Relaxed structures: Pm-3m ErMg(100) on R-3m LaCuO2(01-12)

5 cells of ErMg(100) on 3 of LaCuO2(01-12), with [010] along [2-1-10]; the film is strained by +2.2% and −3.1% in the plane and +0.6% along its normal. The learned potential PET-MAD placed the film on the substrate, for up to three pairs of terminations. DFT then relaxed up to 6 Å on each side of the interface, with the rest of the substrate held and the rest of the film rigid, and the same atoms of each slab alone.

The strained slab of Pm-3m ErMg(100) alone (20 Er and 20 Mg atoms), relaxed in r2SCAN+rVV10:
40
Lattice="3.8319 0 0 0 18.1618 0 0 0 26.88" pbc="T T F"
Er 1.891 2.56 6.857
Er 1.891 6.192 6.857
Er 1.891 9.825 6.857
Er 1.891 13.457 6.857
Er 1.891 17.09 6.857
Mg 3.807 0.744 8.659
Mg 3.807 4.376 8.659
Mg 3.807 8.008 8.659
Mg 3.807 11.641 8.659
Mg 3.807 15.273 8.659
Er 1.891 2.56 10.533
Er 1.891 6.192 10.533
Er 1.891 9.825 10.533
Er 1.891 13.457 10.533
Er 1.891 17.089 10.533
Mg 3.808 0.743 12.447
Mg 3.808 4.376 12.447
Mg 3.808 8.008 12.447
Mg 3.808 11.64 12.447
Mg 3.808 15.273 12.447
Er 1.892 2.559 14.333
Er 1.892 6.192 14.333
Er 1.892 9.824 14.333
Er 1.892 13.457 14.333
Er 1.892 17.089 14.333
Mg 3.809 0.743 16.247
Mg 3.809 4.375 16.247
Mg 3.809 8.008 16.247
Mg 3.809 11.64 16.247
Mg 3.809 15.273 16.247
Er 1.89 2.56 18.198
Er 1.89 6.193 18.198
Er 1.89 9.825 18.198
Er 1.89 13.457 18.198
Er 1.89 17.09 18.198
Mg 3.808 0.744 20.194
Mg 3.808 4.377 20.194
Mg 3.808 8.009 20.194
Mg 3.808 11.642 20.194
Mg 3.808 15.274 20.194

The interface (18 Cu, 20 Er, 18 La, 20 Mg and 36 O atoms), relaxed in r2SCAN+rVV10:
112
Lattice="3.8319 0 0 0 18.1618 0 0 0 46.08" pbc="T T F"
O 0.004 4.649 7.011
O 0.004 10.703 7.011
O 0.004 16.757 7.011
La 1.919 5.849 7.495
La 1.919 11.903 7.495
La 1.919 17.957 7.495
Cu 0.006 2.964 7.587
Cu 0.006 9.018 7.587
Cu 0.006 15.072 7.587
O 0.005 1.242 8.091
O 0.005 7.296 8.091
O 0.005 13.35 8.091
O 1.921 5.856 9.845
O 1.921 11.91 9.845
O 1.921 17.964 9.845
La 0 1.182 10.489
Cu 1.92 4.185 10.515
La 0 7.236 10.489
Cu 1.92 10.239 10.515
La 0 13.29 10.489
Cu 1.92 16.293 10.515
O 1.917 2.508 11.159
O 1.917 8.562 11.159
O 1.917 14.616 11.159
O 0 1.064 12.923
O 0 7.118 12.923
O 0 13.172 12.923
La 1.916 2.416 13.58
Cu 0 5.443 13.58
La 1.916 8.47 13.58
Cu 0 11.497 13.58
La 1.916 14.524 13.58
Cu 0 17.551 13.58
O 0 3.768 14.238
O 0 9.822 14.238
O 0 15.876 14.238
O 1.916 2.276 16.012
O 1.916 8.33 16.012
O 1.916 14.384 16.012
Cu 1.916 0.602 16.669
La 0 3.628 16.669
Cu 1.916 6.655 16.669
La 0 9.682 16.669
Cu 1.916 12.709 16.669
La 0 15.736 16.669
O 1.916 4.981 17.327
O 1.916 11.034 17.327
O 1.916 17.088 17.327
O 3.831 3.519 19.096
O 3.831 9.605 19.127
O 3.831 15.61 19.129
La 1.915 4.905 19.709
Cu 3.831 1.867 19.791
Cu 3.831 7.936 19.768
La 1.915 10.941 19.798
Cu 3.831 13.957 19.831
La 1.915 16.963 19.786
O 3.831 0.188 20.441
O 3.831 6.266 20.408
O 3.831 12.293 20.517
O 1.915 4.794 22.067
O 1.915 10.743 22.239
O 1.915 16.936 22.223
Cu 1.915 3.103 22.626
La 3.831 0.166 22.826
La 3.831 6.086 22.784
Cu 1.915 9.071 22.945
La 3.831 12.149 22.91
Cu 1.915 15.238 22.851
O 1.915 1.494 23.428
O 1.915 7.331 23.513
O 1.915 13.517 23.451
Mg 1.914 2.377 25.277
Mg 1.914 13.816 25.45
Mg 1.914 6.956 25.502
Mg 1.914 10.131 25.681
Mg 1.914 17.134 25.791
Er 3.83 4.638 27.236
Er 3.83 0.958 27.618
Er 3.83 11.942 27.564
Er 3.83 8.316 27.727
Er 3.83 15.462 27.695
Mg 1.914 2.891 29.381
Mg 1.914 6.352 29.395
Mg 1.914 10.15 29.491
Mg 1.914 13.679 29.533
Mg 1.914 17.332 29.478
Er 3.83 1 31.306
Er 3.83 4.632 31.306
Er 3.83 8.264 31.306
Er 3.83 11.896 31.306
Er 3.83 15.529 31.306
Mg 1.914 2.816 33.192
Mg 1.914 6.448 33.192
Mg 1.914 10.08 33.192
Mg 1.914 13.713 33.192
Mg 1.914 17.345 33.192
Er 3.825 1.001 35.134
Er 3.825 4.634 35.134
Er 3.825 8.266 35.134
Er 3.825 11.898 35.134
Er 3.825 15.531 35.134
Mg 1.914 2.819 37.07
Mg 1.914 6.452 37.07
Mg 1.914 10.084 37.07
Mg 1.914 13.716 37.07
Mg 1.914 17.349 37.07
Er 3.827 1.002 38.951
Er 3.827 4.635 38.951
Er 3.827 8.267 38.951
Er 3.827 11.899 38.951
Er 3.827 15.532 38.951

The strained slab of Pm-3m ErMg(100) alone (20 Er and 20 Mg atoms), relaxed in r2SCAN+rVV10:
40
Lattice="3.8319 0 0 0 18.1618 0 0 0 26.88" pbc="T T F"
Mg 1.912 2.854 6.756
Mg 1.912 6.488 6.756
Mg 1.912 10.118 6.756
Mg 1.911 13.752 6.756
Mg 1.912 17.385 6.756
Er 3.828 1.039 8.752
Er 3.828 4.671 8.752
Er 3.828 8.303 8.753
Er 3.828 11.936 8.752
Er 3.828 15.568 8.752
Mg 1.912 2.855 10.67
Mg 1.912 6.487 10.67
Mg 1.912 10.12 10.67
Mg 1.912 13.752 10.67
Mg 1.912 17.384 10.67
Er 3.828 1.038 12.547
Er 3.828 4.671 12.547
Er 3.828 8.303 12.547
Er 3.828 11.935 12.547
Er 3.828 15.568 12.547
Mg 1.912 2.855 14.433
Mg 1.912 6.487 14.433
Mg 1.912 10.119 14.433
Mg 1.912 13.752 14.433
Mg 1.912 17.384 14.433
Er 3.823 1.04 16.375
Er 3.823 4.673 16.375
Er 3.823 8.305 16.375
Er 3.823 11.937 16.375
Er 3.823 15.57 16.375
Mg 1.912 2.858 18.311
Mg 1.912 6.491 18.311
Mg 1.912 10.123 18.311
Mg 1.912 13.755 18.311
Mg 1.912 17.388 18.311
Er 3.825 1.041 20.192
Er 3.825 4.674 20.192
Er 3.825 8.306 20.192
Er 3.825 11.938 20.192
Er 3.825 15.571 20.192
